Relaxed point defects in MgTe (Fm-3m)

Each is one defect in a periodic cell, named by the atoms that it adds and removes. Nearby atoms may have rearranged, and its site needn't be the most stable one. Unless it was free, the lattice is the bulk crystal's, which may come from another functional.

One interstitial H atom (HMg27Te27, charge +1), loosely relaxed in r2SCAN:
55
Lattice="8.9243 0 -8.9243 0 8.9243 -8.9243 8.9243 8.9243 0" pbc="T T T"
H 10.778 11.923 -15.989
Mg 8.951 5.986 -14.856
Mg 5.97 8.931 -14.886
Te 8.967 8.996 -14.854
Te 14.913 14.895 -14.885
Te 12.047 11.906 -14.738
Te 14.786 11.917 -11.992
Te 8.913 5.945 -11.887
Mg 5.937 5.979 -11.91
Mg 11.885 5.975 -11.883
Te 5.936 8.941 -11.91
Mg 8.907 8.923 -11.877
Te 11.882 8.929 -11.866
Mg 14.858 8.93 -11.914
Te 8.89 11.918 -11.89
Mg 17.81 11.916 -11.93
Te 11.886 14.899 -11.859
Mg 11.789 11.917 -11.725
Te 5.955 11.918 -8.957
Mg 14.846 11.916 -8.965
Te 8.957 2.991 -8.894
Te 5.96 5.947 -8.934
Te 11.919 5.906 -8.889
Mg 2.992 5.988 -8.896
Mg 8.938 5.982 -8.91
Mg 0.015 8.924 -8.91
Mg 5.97 8.925 -8.938
Te 8.942 8.934 -8.905
Mg 11.917 8.915 -8.905
Te 2.995 8.999 -8.883
Te 14.886 8.962 -8.935
Mg 8.925 11.917 -8.92
Te 11.893 11.913 -8.882
Te 8.941 14.902 -8.906
Mg 6.128 11.917 -6.062
Te 5.875 2.99 -5.976
Mg 5.965 5.979 -5.961
Te 5.984 8.933 -5.964
Te 8.961 11.915 -5.954
Mg 11.877 11.921 -5.964
Mg 8.686 2.99 -5.885
Te 8.959 5.909 -5.928
Te 2.975 5.982 -5.948
Mg 11.945 6.041 -5.903
Mg 3.021 8.866 -5.906
Mg 8.941 8.919 -5.93
Te 11.897 8.934 -5.949
Mg 2.96 0.01 -2.952
Te 2.945 2.991 -3.045
Mg 5.916 2.991 -3.004
Te 5.935 5.966 -2.986
Mg 8.905 5.985 -2.951
Te 8.912 8.964 -2.961
Mg 3.042 2.989 -0.24
Mg 5.972 5.983 -0.016

One interstitial H atom (HMg27Te27, charge -1), relaxed in r2SCAN:
55
Lattice="8.9243 0 -8.9243 0 8.9243 -8.9243 8.9243 8.9243 0" pbc="T T T"
Te 15.101 14.851 -15.33
Mg 11.92 8.95 -14.853
Te 8.972 8.97 -14.898
Te 11.92 12.031 -14.854
Mg 14.905 17.757 -14.933
Mg 12.518 14.844 -14.259
H 13.811 14.843 -12.964
Te 8.917 5.924 -11.974
Te 5.892 8.861 -11.959
Te 14.817 11.918 -11.959
Mg 11.852 5.923 -11.873
Mg 8.883 8.898 -11.92
Te 11.879 8.937 -11.918
Mg 14.834 8.968 -11.938
Mg 5.909 11.803 -11.94
Te 8.861 11.807 -11.907
Mg 11.838 11.939 -11.871
Mg 11.84 17.757 -11.869
Mg 6.099 5.925 -11.753
Te 11.446 14.852 -11.676
Te 8.897 2.984 -8.951
Te 11.887 5.918 -9.038
Mg 5.929 8.897 -8.966
Te 8.897 8.854 -8.951
Te 14.865 8.959 -8.988
Te 5.943 11.807 -8.985
Mg 14.852 11.868 -8.969
Mg 11.89 3 -8.909
Te 5.873 5.923 -8.933
Mg 8.975 5.917 -8.875
Mg 11.89 8.836 -8.907
Te 2.95 8.969 -8.88
Te 11.875 11.795 -8.884
Mg 8.907 11.882 -8.942
Te 8.94 14.843 -8.91
Mg 11.846 14.842 -8.868
Mg 8.907 17.801 -8.942
Te 5.931 2.905 -5.974
Mg 8.941 3.001 -5.959
Mg 5.973 5.923 -5.999
Te 8.806 5.919 -5.964
Mg 8.943 8.835 -5.958
Te 5.93 8.938 -5.97
Te 8.969 11.793 -5.973
Mg 5.979 11.938 -6.01
Mg 8.985 14.841 -6.003
Te 3 5.917 -5.927
Te 11.922 8.731 -5.927
Mg 11.921 11.814 -5.929
Te 2.953 2.907 -2.993
Te 5.885 5.915 -3.04
Mg 8.719 5.922 -2.974
Te 8.857 8.96 -2.984
Mg 8.88 11.868 -2.996
Mg 5.952 5.921 -0.207

One interstitial H atom (HMg27Te27, atomic moments summing to 0.4 μB), loosely relaxed in r2SCAN:
55
Lattice="8.9243 0 -8.9243 0 8.9243 -8.9243 8.9243 8.9243 0" pbc="T T T"
Te 15.009 14.845 -14.989
Te 8.947 8.917 -14.881
Mg 8.939 11.878 -14.881
Mg 11.977 14.844 -14.937
Mg 14.895 17.811 -14.894
Te 11.921 11.924 -14.841
H 13.09 14.846 -13.234
Mg 14.919 14.847 -11.976
Te 8.936 5.924 -11.912
Te 5.918 8.838 -11.918
Mg 8.906 8.893 -11.907
Te 11.904 8.908 -11.9
Mg 5.934 11.845 -11.909
Te 8.888 11.838 -11.905
Mg 11.862 11.875 -11.865
Te 14.842 11.932 -11.919
Mg 11.862 17.815 -11.866
Te 11.741 14.846 -11.705
Mg 6.005 14.846 -8.965
Te 8.931 2.954 -8.929
Te 5.959 5.921 -8.948
Mg 8.935 5.921 -8.935
Te 11.917 5.922 -8.941
Te 2.984 8.934 -8.892
Mg 5.959 8.89 -8.933
Te 8.931 8.884 -8.929
Mg 11.907 8.89 -8.905
Te 14.882 8.911 -8.947
Te 11.909 11.833 -8.891
Mg 2.983 11.876 -8.905
Te 5.96 11.855 -8.945
Mg 8.935 11.875 -8.935
Mg 14.883 11.876 -8.934
Te 8.942 14.844 -8.946
Mg 8.934 17.813 -8.935
Mg 3 5.92 -8.816
Te 5.953 2.942 -5.951
Mg 5.986 5.92 -5.982
Te 8.955 5.922 -5.952
Mg 8.938 8.889 -5.958
Mg 5.971 11.878 -5.969
Te 8.946 11.851 -5.958
Mg 8.973 14.846 -6.007
Te 3.006 5.92 -5.922
Te 11.919 8.84 -5.917
Mg 2.988 8.923 -5.935
Te 5.951 8.897 -5.95
Mg 11.913 11.84 -5.934
Te 2.978 2.932 -2.975
Mg 2.967 5.92 -2.967
Te 5.93 5.919 -3.004
Mg 8.835 5.923 -3.002
Mg 5.935 8.92 -2.986
Te 8.888 8.931 -2.985
Mg 8.906 11.876 -2.983
